Relaxed structures from a DFT study of the gas-phase addition WO2Cl2 + SiH4 → WH(O)(SiH3O)Cl2

They can include metastable forms and fragments. Learned potentials proposed many of the starting structures.

A free molecule (2 Cl, 4 H, 2 O, 1 Si and 1 W atoms, singlet), relaxed in ωB97X-D3(BJ):
10
pbc="F F F"
W 0.936 -0.366 -1.042
Cl -0.264 -2.145 -1.802
Cl 2.249 0.502 0.629
H 1.885 -1.685 -0.534
O 1.641 0.254 -2.428
O -0.545 0.559 -0.386
Si -1.316 0.694 1.087
H -2.766 0.821 0.823
H -1.035 -0.528 1.881
H -0.784 1.893 1.771
